Relaxed structures: amorphous Ni50Co28P22

A learned potential made each cell by melting and quenching, and DFT then relaxed it at 0 K.

A cell of the glass, with its volume free (28 Co, 50 Ni and 22 P atoms), relaxed in r2SCAN:
100
Lattice="10.2813 0 0 0 10.2813 0 0 0 10.2813" pbc="T T T"
Ni 7.775 1.708 0.017
P 4.734 9.246 0.058
P 0.481 0.406 0.254
Ni 6.824 9.801 0.33
Co 6.118 7.28 0.548
Ni 1.231 8.575 0.531
Ni 1.954 2.153 0.666
Co 9.278 8.49 0.67
Ni 10.198 3.828 0.824
Ni 7.587 4.107 0.776
Ni 8.327 6.353 0.775
P 2.555 6.843 0.877
Ni 5.333 4.513 0.96
Ni 2.504 4.603 1.184
P 4.171 2.727 1.404
Ni 0.413 6.333 1.393
Co 9.073 0.324 1.784
Ni 6.248 1.72 1.962
P 8.42 2.602 1.996
Co 4.369 6.445 2.053
Ni 7.506 8.498 2.123
Co 1.461 0.347 2.166
Co 2.917 8.641 2.194
Ni 5.201 8.854 2.2
Co 3.855 0.656 2.261
Ni 6.739 5.958 2.517
Ni 9.062 4.793 2.727
P 0.905 4.408 2.788
Ni 2.499 2.782 2.964
Co 0.021 2.3 3.067
Ni 8.88 7.077 3.112
Ni 0.616 8.322 3.077
Co 2.205 6.144 3.153
Ni 4.509 4.148 3.307
P 6.606 10.157 3.306
Ni 7.004 3.728 3.42
Ni 7.965 1.499 3.787
P 0.26 0.177 3.928
Ni 8.668 9.441 4.09
P 5.399 5.926 4.204
Ni 3.996 7.647 4.153
P 3.426 1.359 4.296
Ni 6.553 7.95 4.31
Co 2.378 9.669 4.287
Co 5.571 1.963 4.422
Ni 4.796 9.872 4.514
Ni 0.089 6.203 4.711
Ni 9.135 3.555 4.894
Ni 1.357 4.053 4.901
P 1.933 7.491 4.865
Ni 7.712 5.748 4.978
Ni 1.413 1.612 5.169
P 8.769 7.692 5.299
Ni 3.262 5.527 5.35
Ni 3.606 3.138 5.524
Ni 5.855 4.229 5.617
Co 6.969 0.123 5.675
Co 9.396 1.049 5.657
P 7.376 2.514 5.699
Ni 0.43 8.876 5.702
Co 5.057 6.8 6.217
Co 3.409 0.74 6.383
P 10.176 4.816 6.398
Co 3.168 8.453 6.504
P 5.295 9.142 6.529
Ni 7.084 7.921 6.732
Ni 1.345 6.564 6.818
Ni 0.273 2.771 6.915
Ni 8.795 9.396 7.045
Ni 5.773 1.677 7.056
Co 8.04 4.109 7.088
P 6.749 5.813 7.157
Co 9.04 6.531 7.221
Co 0.303 0.49 7.546
Ni 2.296 4.255 7.454
P 4.044 2.723 7.626
Co 8.216 1.582 7.673
Co 4.803 4.819 7.737
P 3.347 6.405 7.675
P 2.162 9.784 7.942
Co 6.801 10.026 8.245
Ni 4.35 10.059 8.313
Ni 2.245 1.754 8.414
Ni 0.351 8.371 8.422
Co 10.057 4.616 8.586
Co 5.434 7.783 8.601
Ni 6.14 3.127 9.001
P 8.327 3.455 9.126
Co 7.883 7.892 9.09
Ni 2.956 8.08 9.093
Ni 10.174 2.138 9.299
Co 6.645 5.578 9.317
Ni 1.648 5.998 9.324
Co 8.97 10.155 9.326
P 9.771 6.62 9.415
P 1.529 3.726 9.5
Co 3.734 3.457 9.633
Ni 4.154 5.992 9.823
Ni 5.018 1.264 10.161
Ni 2.807 0.014 10.27

A cell of the glass, with its volume free (28 Co, 50 Ni and 22 P atoms), relaxed in r2SCAN:
100
Lattice="10.2773 0 0 0 10.2773 0 0 0 10.2773" pbc="T T T"
Ni 5.856 9.511 0.04
P 8.628 3.366 0.079
Ni 9.334 7.468 0.1
Ni 0.372 9.596 0.305
Co 8.811 1.293 0.577
Ni 4.295 1.064 0.804
Ni 5.574 5.328 0.87
Co 6.968 7.475 1.104
Ni 8.06 5.285 1.229
Co 1.588 1.232 1.344
Co 0.279 5.632 1.332
Ni 4.489 7.54 1.252
P 6.582 0.861 1.376
Co 6.832 3.064 1.376
Co 2.814 9.305 1.422
Ni 1.669 3.638 1.497
Co 2.609 5.906 1.461
Ni 8.085 9.506 1.511
Ni 4.122 3.493 1.609
Co 0.977 7.787 1.973
Ni 9.433 3.229 2.109
P 9.951 0.248 2.189
Ni 5.426 9.514 2.37
Co 9.038 7.387 2.475
P 3.248 1.775 2.661
P 4.355 5.805 2.766
Ni 7.948 1.465 3.066
Ni 5.411 1.675 3.083
Co 6.542 6.186 3.159
Ni 3.048 7.725 3.208
P 7.09 8.445 3.207
P 7.468 3.887 3.291
Ni 9.181 5.306 3.432
Ni 1.418 9.805 3.37
P 0.715 3.69 3.526
Ni 2.9 4.147 3.525
Ni 1.298 5.899 3.655
Ni 5.337 4.074 3.784
Ni 0.04 1.454 3.91
Ni 3.776 10.212 3.9
Ni 8.882 9.598 4.101
Ni 0.406 7.919 4.436
Ni 5.205 8.15 4.43
Co 2.257 1.976 4.542
Co 6.429 0.055 4.719
Co 8.14 7.22 4.705
Ni 9.193 3.33 4.807
Ni 3.821 6.026 4.95
Ni 6.824 2.536 5.107
P 8.555 1.226 5.293
Co 7.541 4.968 5.314
P 3.504 3.558 5.522
P 6.078 6.53 5.536
Ni 2.71 8.361 5.464
Ni 4.602 1.698 5.592
Co 1.229 4.111 5.62
Ni 9.868 5.956 5.642
P 2.709 0.299 5.764
P 1.778 6.412 5.793
Ni 0.614 9.955 5.856
Ni 5.286 4.507 6.215
P 9.355 8.293 6.184
Ni 4.646 9.644 6.33
Ni 0.057 2.005 6.512
Ni 6.971 8.501 6.488
Co 8.751 10.24 7.028
Co 6.518 0.897 7.101
Ni 2.599 2.145 7.133
P 7.104 3.512 7.105
Ni 9.202 4.215 7.135
Co 4.693 7.309 7.062
Ni 2.957 4.813 7.204
Co 6.713 5.885 7.572
Co 0.766 5.83 7.716
Ni 8.9 6.801 7.715
Co 2.328 9.69 7.693
Co 2.475 7.333 7.794
Ni 5.061 2.801 7.861
P 1.027 3.555 7.924
Co 0.188 8.627 8.194
P 5.661 9.137 8.184
Co 8.502 2.146 8.377
Co 4.345 0.637 8.497
Ni 0.652 0.9 8.564
Ni 4.663 5.054 8.767
Ni 7.707 8.603 8.918
P 9.026 0.004 9.18
Co 6.986 4.094 9.222
Ni 5.613 7.225 9.358
Ni 9.545 5.142 9.467
P 7.605 6.298 9.543
Co 3.644 8.754 9.481
Ni 6.414 1.579 9.602
Co 2.925 2.596 9.583
Ni 1.931 4.881 9.609
P 3.476 6.532 9.732
P 2.434 0.351 9.761
Ni 0.391 2.909 9.906
P 5.082 3.285 10.019
Ni 1.403 7.319 9.958

A cell of the glass, with its volume free (28 Co, 50 Ni and 22 P atoms), relaxed in r2SCAN:
100
Lattice="10.2844 0 0 0 10.2844 0 0 0 10.2844" pbc="T T T"
P 5.262 10.124 0.04
Ni 0.983 0.339 0.084
Co 4.032 1.56 0.33
Co 9.859 4.183 0.545
Co 7.382 4.787 0.52
Co 9.057 6.685 0.466
Ni 1.346 8.045 0.463
Ni 2.115 3.251 0.559
Ni 1.591 5.631 0.657
Ni 3.215 9.571 0.691
Co 5.579 3.275 0.853
P 7.857 8.601 0.95
Ni 8.087 2.47 0.956
Ni 3.7 7.207 1.158
P 5.546 5.839 1.392
Ni 9.176 0.032 1.528
P 2.285 1.176 1.62
Ni 6.375 0.912 1.686
Ni 5.6 8.761 1.695
Co 0.128 2.102 1.865
Ni 3.577 4.956 2.068
P 10.091 5.835 2.171
Ni 7.357 6.845 2.282
Co 9.784 8.146 2.441
Ni 1.596 9.473 2.499
Ni 3.557 2.726 2.554
Ni 1.204 4.204 2.686
Co 4.174 0.336 2.794
Co 8.797 4.082 2.758
Ni 6.412 4.483 2.818
Co 1.702 6.889 2.809
P 3.578 8.459 2.944
Ni 8.32 1.558 3.115
P 5.685 2.491 3.09
Co 7.533 9.404 3.102
Co 4.937 6.67 3.362
Ni 1.826 1.388 3.748
Co 10.049 0.099 3.81
P 2.97 5.446 4.029
Co 9.047 6.423 4.072
Co 6.298 0.772 4.276
Ni 10.199 2.84 4.328
P 6.948 7.565 4.311
Ni 5.252 8.924 4.381
P 0.589 7.904 4.452
Co 4.767 4.256 4.622
Ni 4.191 1.929 4.735
Ni 7.292 3.031 4.693
Co 2.43 3.436 4.672
Co 2.952 9.835 4.741
Ni 0.807 5.376 4.902
Ni 6.952 5.433 4.906
Ni 2.888 7.454 4.94
Ni 8.879 8.723 4.961
P 8.959 4.481 5.116
Ni 8.34 0.729 5.465
P 0.512 1.256 5.682
Ni 5.198 6.842 5.807
P 4.748 0.36 5.989
Co 0.972 9.399 6.009
Ni 3.098 5.286 6.225
Ni 7.612 7.312 6.347
Ni 2.611 1.044 6.54
Ni 10.115 7.168 6.495
Ni 9.137 2.672 6.587
P 5.577 4.767 6.584
Ni 6.531 9.638 6.649
Ni 6.201 2.01 6.695
Ni 1.391 3.17 6.681
Ni 4.114 8.764 6.819
Co 3.951 3.075 6.999
P 1.065 5.419 7.047
Ni 7.845 4.756 7.058
Co 8.899 9.407 7.327
Co 2.237 7.368 7.434
P 7.833 1.015 7.687
Ni 0.325 0.91 7.838
P 6.089 7.776 7.835
Ni 4.501 6.274 7.977
P 0.506 8.664 8.082
Co 4.483 0.641 8.272
Co 10.268 4.026 8.368
Co 8.351 7.356 8.483
Ni 2.354 9.685 8.478
Ni 5.938 3.971 8.572
Ni 2.414 4.685 8.65
Ni 2.302 2.001 8.738
Co 8.194 3.073 8.876
Co 0.388 6.523 8.914
P 8.597 5.29 9.055
Ni 4.47 8.381 9.241
Ni 7.027 9.393 9.182
P 4.02 3.233 9.3
Co 6.414 1.634 9.477
P 2.783 6.823 9.486
Ni 8.86 0.853 9.579
P 0.24 2.321 9.762
Ni 9.594 8.893 9.863
Ni 4.311 5.248 10.056
Ni 6.483 7.103 10.135

A cell of the glass, with its volume free (28 Co, 50 Ni and 22 P atoms), relaxed in r2SCAN:
100
Lattice="10.2799 0 0 0 10.2799 0 0 0 10.2799" pbc="T T T"
P 7.817 5.104 0.085
Ni 1.202 0.371 0.402
P 3.314 1.626 0.488
Ni 7.947 2.806 0.503
Ni 1.629 3.037 0.617
P 3.191 5.154 0.602
Co 6.85 7.272 0.556
Ni 6.313 9.888 0.668
Ni 5.554 1.985 0.777
Ni 0.887 8.105 0.752
Ni 3.25 7.386 0.856
Ni 9.762 4.334 0.977
Co 3.68 9.842 0.971
P 9.817 1.72 1.157
Co 6.18 4.611 1.406
P 5.157 8.223 1.523
Co 8.547 8.763 1.505
P 0.312 6.24 1.778
Ni 3.909 3.245 2.117
Co 8.356 6.138 2.08
P 1.901 9.243 2.234
Ni 7.9 1.068 2.273
Ni 1.867 4.726 2.34
Ni 2.357 1.185 2.423
Ni 4.236 5.746 2.374
P 6.253 2.706 2.612
Co 0.086 0.141 2.682
Ni 0.3 2.831 2.809
Ni 4.822 0.987 2.931
Ni 8.171 3.657 2.971
Ni 6.199 6.836 3.015
Ni 2.057 7.073 3.005
Ni 6.445 9.409 3.115
Co 10.054 7.937 3.238
Co 3.883 8.906 3.353
P 8.559 9.714 3.604
Ni 10.02 5.288 3.718
P 3.679 4.421 3.981
Ni 5.892 4.388 4.045
Co 2.291 2.743 4.144
P 7.817 5.566 4.103
P 3.179 0.642 4.507
Ni 9.304 1.585 4.511
Co 6.708 1.771 4.484
Co 1.659 8.844 4.546
Co 3.883 6.722 4.621
Ni 7.915 7.785 4.623
P 5.623 8.087 4.698
Ni 1.871 5.2 4.821
P 0.397 3.474 4.951
Co 5.228 0 5.161
Ni 4.478 2.48 5.165
Ni 9.801 9.429 5.355
Ni 1.28 0.84 5.586
Co 8.692 4.206 5.598
Ni 0.028 7.005 5.581
Co 7.575 10.121 5.598
Ni 3.597 8.733 5.948
Ni 6.73 6.02 5.996
Ni 4.123 4.831 6.086
P 8.055 2.043 6.195
Ni 6.409 3.558 6.396
Co 2.354 3.14 6.485
Co 2.299 6.743 6.531
Ni 6.238 8.369 6.672
Co 3.429 0.883 6.827
Ni 0.582 4.875 6.846
Ni 10.205 2.471 6.865
Co 1.258 8.808 6.909
Co 6.02 1.251 7.019
P 8.83 5.972 6.957
Ni 8.624 8.191 7.223
Ni 9.025 0.385 7.484
Co 4.441 6.955 7.467
Co 4.411 2.921 7.623
P 5.522 5.096 7.717
P 4.665 9.505 7.671
P 0.927 0.585 7.835
Co 0.423 6.908 8.136
Ni 8.066 2.614 8.198
Ni 2.856 4.966 8.235
Ni 7.221 6.386 8.492
Ni 6.792 9.766 8.499
Ni 2.323 2.031 8.721
Ni 9.249 4.683 8.726
P 1.016 3.886 8.806
Co 2.561 7.421 8.833
Co 2.609 9.697 8.9
Ni 0.028 9.14 9.037
Co 4.606 0.899 9.097
Ni 10.165 2.08 9.3
Co 6.332 3.862 9.261
P 6.736 1.48 9.382
P 8.221 8.516 9.432
Ni 4.81 8.394 9.511
Ni 4.898 5.92 9.742
Ni 4.044 3.497 9.893
Ni 8.556 0.385 10.084
Co 1.266 5.67 10.095
Ni 9.273 6.784 10.158

A cell of the glass, with its volume free (28 Co, 50 Ni and 22 P atoms), relaxed in r2SCAN:
100
Lattice="10.2964 0 0 0 10.2964 0 0 0 10.2964" pbc="T T T"
Ni 1.149 1.441 0.208
Ni 6.705 5.957 0.34
Ni 0.808 5.092 0.415
P 2.769 5.754 0.734
Co 8.482 0.033 0.784
P 9.359 1.994 0.756
Co 9.151 6.671 0.798
Ni 2.791 3.336 0.941
Co 8.653 4.226 0.938
P 6.54 3.817 1.057
Ni 1.826 9.567 1.179
Co 7.309 8.2 1.333
Co 4.963 2.18 1.399
Ni 4.265 10.053 1.409
Ni 3.69 7.637 1.569
Ni 4.621 5.058 1.657
Co 1.103 7.169 1.726
P 10.032 9.099 1.705
Ni 0.479 3.188 1.885
P 6.347 0.127 2.048
Co 7.566 1.901 2.128
P 5.692 6.963 2.134
Ni 2.533 1.391 2.276
Ni 10.228 0.846 2.58
Co 9.993 5.34 2.588
Co 7.568 5.788 2.632
Ni 2.184 5.093 2.807
Ni 9.235 7.594 3.019
Ni 6.04 3.69 3.115
P 3.116 9.539 3.148
Co 8.115 9.713 3.188
Ni 5.483 8.807 3.351
Ni 8.632 3.611 3.535
Ni 1.06 8.926 3.549
Co 4.727 0.913 3.613
P 1.698 3.003 3.608
Ni 3.805 3.234 3.554
Ni 2.944 7.326 3.866
P 0.845 6.682 4.034
P 8.535 1.399 4.088
Ni 5.276 6.1 4.101
Ni 7.269 7.531 4.446
Co 1.976 0.691 4.601
P 7.057 4.786 4.628
Co 8.955 5.802 4.678
Ni 6.732 2.24 4.866
Co 0.059 2.365 4.872
Ni 0.786 4.685 4.944
Ni 9.959 10.244 4.967
Ni 3.226 5.102 5.133
Ni 3.752 9.25 5.27
P 4.476 2.191 5.431
Ni 9.884 7.934 5.359
Co 7.596 9.614 5.512
Co 2.355 2.813 5.738
Ni 5.343 4.13 5.712
P 4.041 7.099 5.727
Co 5.542 0.326 5.952
Ni 8.47 3.776 6.025
Ni 1.752 6.763 6.137
Ni 8.56 1.291 6.348
Ni 1.478 9.252 6.262
P 8.089 7.664 6.509
Ni 5.774 8.202 6.517
Ni 6.975 5.813 6.581
Co 3.046 0.742 6.804
Co 0.696 1.133 6.863
Ni 9.597 5.932 6.987
Ni 0.347 3.614 7.069
P 2.376 4.485 7.111
Ni 6.553 2.653 7.333
Co 4.332 5.656 7.357
Ni 9.438 9.198 7.468
Ni 4.098 2.951 7.554
Ni 3.357 8.114 7.657
Co 7.045 0.202 7.857
P 8.681 2.667 7.937
P 1.016 8.012 7.952
Co 4.703 10.084 8.125
Ni 1.28 5.877 8.397
Ni 1.914 2.348 8.487
P 6.112 6.069 8.558
Co 8.112 7.099 8.642
Ni 7.78 4.542 8.654
Co 1.898 10.097 8.739
Ni 9.523 0.905 8.917
P 5.418 1.785 8.956
Co 5.97 8.262 9.051
Ni 3.035 4.473 9.221
P 9.585 5.553 9.221
P 8.006 9.183 9.328
Ni 10.1 3.328 9.442
Ni 5.39 3.993 9.497
Co 4.305 6.557 9.657
Ni 10.181 8.806 9.84
Ni 3.53 1.271 9.907
Co 7.418 2.316 9.854
Ni 2.126 7.7 9.852
P 4.005 8.869 9.902
Co 6.147 0.102 10.19

A cell of the glass, with its volume free (28 Co, 50 Ni and 22 P atoms), relaxed in r2SCAN:
100
Lattice="10.258 0 0 0 10.258 0 0 0 10.258" pbc="T T T"
Co 6.391 1.545 0.039
Ni 6.931 3.975 0.161
P 7.96 8.132 0.222
Ni 9.716 6.742 0.301
Co 6.034 9.234 0.402
P 4.549 7.598 0.603
Co 8.368 0.024 0.713
Co 1.956 0.387 0.854
Ni 4.732 3.342 0.888
P 2.3 4.698 1.07
Ni 8.684 2.73 1.322
Ni 6.413 6.849 1.264
Ni 0.163 4.554 1.4
P 10.223 1.074 1.479
Ni 2.834 8.472 1.631
Co 0.077 9.061 1.57
Ni 4.395 0.513 1.763
Ni 2.606 2.546 1.793
Ni 8.108 5.241 1.92
Co 4.023 5.827 1.938
P 6.631 0.252 2.006
P 5.972 4.766 2.036
Ni 1.359 6.686 2.101
Ni 6.459 2.359 2.519
Ni 7.874 8.531 2.547
P 9.531 6.805 2.558
Ni 5.189 8.6 2.706
Co 0.252 2.637 2.953
Ni 8.586 0.807 3.087
Ni 4.353 3.653 3.22
Ni 2.092 4.595 3.269
Ni 1.305 0.359 3.415
P 3.157 9.447 3.465
P 8.519 2.942 3.681
Ni 9.705 4.883 3.718
Ni 6.118 6.537 3.697
Ni 3.409 7.194 3.772
Ni 0.107 8.448 3.814
Co 3.754 1.267 3.89
P 2.038 2.522 4.037
Ni 6.152 0.223 4.061
Ni 6.771 4.238 4.056
Co 8.447 7.044 4.503
P 5.497 2.474 4.574
Ni 1.192 6.383 4.602
P 6.515 8.322 4.795
Ni 4.549 5.258 4.958
Ni 8.349 9.481 5.006
Ni 4.439 9.219 5.143
Ni 9.883 1.572 5.195
Ni 7.399 1.683 5.381
Co 2.137 8.576 5.42
Ni 0.901 3.678 5.521
P 0.332 9.841 5.516
Co 3.394 3.235 5.625
Co 8.613 3.816 5.696
Co 2.364 0.757 5.782
P 9.724 5.632 5.796
P 3.056 6.544 5.813
Ni 7.183 5.684 6.01
Ni 4.91 1.236 6.181
Ni 5.219 7.184 6.331
Ni 10.033 7.788 6.304
Ni 5.797 3.65 6.393
Co 6.271 9.621 6.713
Co 1.418 5.68 6.953
Ni 9.104 0.049 7.144
P 8.714 2.182 7.08
Co 7.713 7.832 7.069
Co 3.717 9.749 7.349
Co 3.856 5.041 7.446
Ni 0.831 1.623 7.521
P 1.906 3.668 7.581
Co 1.201 9.324 7.575
Co 3.343 2.033 7.703
Ni 6.675 1.629 7.789
P 6.012 5.653 7.838
Ni 9.985 3.693 7.91
Ni 9.307 6.003 7.907
Co 3.098 7.496 7.87
Ni 7.579 4.057 8.055
P 0.923 7.085 8.477
Ni 5.553 7.821 8.657
Co 9.389 8.399 8.725
P 5.373 0.083 8.767
Ni 5.265 3.317 8.753
Co 7.522 9.794 8.818
P 2.161 0.508 8.919
Co 8.6 1.943 9.295
Ni 0.969 5.044 9.396
Ni 7.481 6.232 9.414
Co 10.249 0.247 9.489
Ni 3.027 3.768 9.503
Ni 3.69 9.256 9.742
Co 4.9 5.514 9.766
Ni 3.919 1.469 9.906
P 9.046 4.407 9.888
Co 1.363 8.549 9.979
Co 2.707 6.594 10.128
Ni 0.737 2.548 10.193
